Relaxed structures: InAs/In0.4375Ga0.5625As on In0.8125Ga0.1875As(001)

Each layer is strained to the substrate's lattice, and an alloy is one quasirandom cell.

Bulk In0.4375Ga0.5625As, strained in its (001) plane (16 As, 9 Ga and 7 In atoms), relaxed in r2SCAN+rVV10:
32
Lattice="8.4924 0 0 0 8.4924 0 0 0 11.3464" pbc="T T T"
Ga 4.283 4.279 0.772
In 8.455 4.284 0.753
Ga 4.285 8.454 0.782
In 8.458 8.453 0.757
As 2.226 4.351 2.125
As 6.264 4.245 2.236
As 2.215 8.384 2.153
As 6.281 0.001 2.264
In 2.172 2.138 3.571
Ga 6.314 2.142 3.59
Ga 2.178 6.35 3.556
Ga 6.319 6.352 3.573
As 0.003 6.281 4.83
As 8.385 2.218 4.937
As 4.247 6.368 4.963
As 4.35 2.121 5.071
Ga 4.275 4.28 6.335
Ga 8.452 4.286 6.31
Ga 4.282 8.456 6.343
In 8.456 8.461 6.33
As 2.127 4.247 7.603
As 2.231 0.003 7.687
As 6.352 4.353 7.718
As 6.26 8.389 7.802
In 2.187 2.146 9.194
In 6.313 2.144 9.2
In 2.179 6.35 9.186
Ga 6.314 6.352 9.191
As 8.386 6.37 10.517
As 0.006 2.122 10.635
As 4.355 6.355 10.721
As 4.25 2.131 10.838

A superlattice of the two layers (48 As, 14 Ga and 34 In atoms), relaxed in r2SCAN:
96
Lattice="8.4924 0 0 0 8.4924 0 0 0 35.5585" pbc="T T T"
In 4.261 4.267 0.832
In 8.476 4.268 0.772
In 4.26 8.47 0.834
In 8.475 8.473 0.775
As 2.105 0 2.33
As 2.106 4.248 2.329
As 6.385 4.264 2.363
As 6.384 8.475 2.365
In 2.115 2.124 3.88
In 6.377 2.124 3.886
In 2.114 6.37 3.885
In 6.377 6.369 3.92
As 0.002 2.123 5.438
As 4.244 2.124 5.423
As 4.236 6.371 5.437
As 0.009 6.37 5.452
In 0.003 0.004 6.988
In 4.243 0.004 6.981
In 0.003 4.244 6.987
In 4.243 4.244 6.98
As 2.123 0.002 8.532
As 6.37 0.002 8.528
As 2.123 4.246 8.53
As 6.37 4.247 8.526
In 2.119 2.125 10.076
In 6.375 2.125 10.075
In 2.119 6.369 10.077
In 6.375 6.37 10.076
As 0.003 2.126 11.633
As 4.246 2.125 11.606
As 0.001 6.369 11.638
As 4.247 6.369 11.612
In 4.245 0.004 13.149
In 0.004 0.004 13.187
In 0.004 4.244 13.193
In 4.245 4.243 13.152
As 2.146 0.005 14.72
As 6.35 0.013 14.707
As 2.148 4.242 14.728
As 6.348 4.234 14.715
In 6.324 6.374 16.232
In 2.174 2.12 16.283
In 6.32 2.119 16.28
In 2.175 6.374 16.266
As 0.001 2.119 17.747
As 8.478 6.372 17.704
As 4.248 2.114 17.925
As 4.27 6.378 17.885
Ga 4.264 4.265 19.235
In 8.469 4.263 19.241
Ga 4.265 8.47 19.276
In 8.47 8.474 19.252
As 2.23 4.329 20.627
As 6.276 0.004 20.741
As 6.256 4.243 20.7
As 2.213 8.403 20.668
Ga 2.18 6.346 22.044
In 2.172 2.138 22.094
Ga 6.306 2.145 22.078
Ga 6.315 6.349 22.053
As 8.491 6.28 23.321
As 8.374 2.218 23.438
As 4.249 6.366 23.457
As 4.355 2.121 23.579
Ga 4.277 4.282 24.839
Ga 8.449 4.287 24.807
Ga 4.285 8.452 24.848
In 8.454 8.458 24.832
As 2.126 4.248 26.104
As 2.231 0.003 26.193
As 6.353 4.352 26.222
As 6.26 8.386 26.312
In 6.313 2.146 27.709
In 2.19 2.15 27.701
In 2.181 6.346 27.694
Ga 6.313 6.346 27.698
As 8.386 6.366 29.02
As 0.007 2.124 29.142
As 4.357 6.345 29.23
As 4.252 2.14 29.353
In 8.455 4.286 30.609
In 8.456 8.45 30.602
Ga 4.288 8.452 30.626
Ga 4.287 4.282 30.656
As 2.213 4.359 31.999
As 2.219 8.375 31.985
As 6.283 4.247 32.122
As 6.278 8.489 32.107
In 2.156 2.118 33.404
Ga 2.164 6.37 33.426
Ga 6.328 2.121 33.454
Ga 6.334 6.37 33.451
As 0.007 6.375 34.731
As 8.4 2.118 34.801
As 4.243 6.369 34.813
As 4.331 2.121 34.887
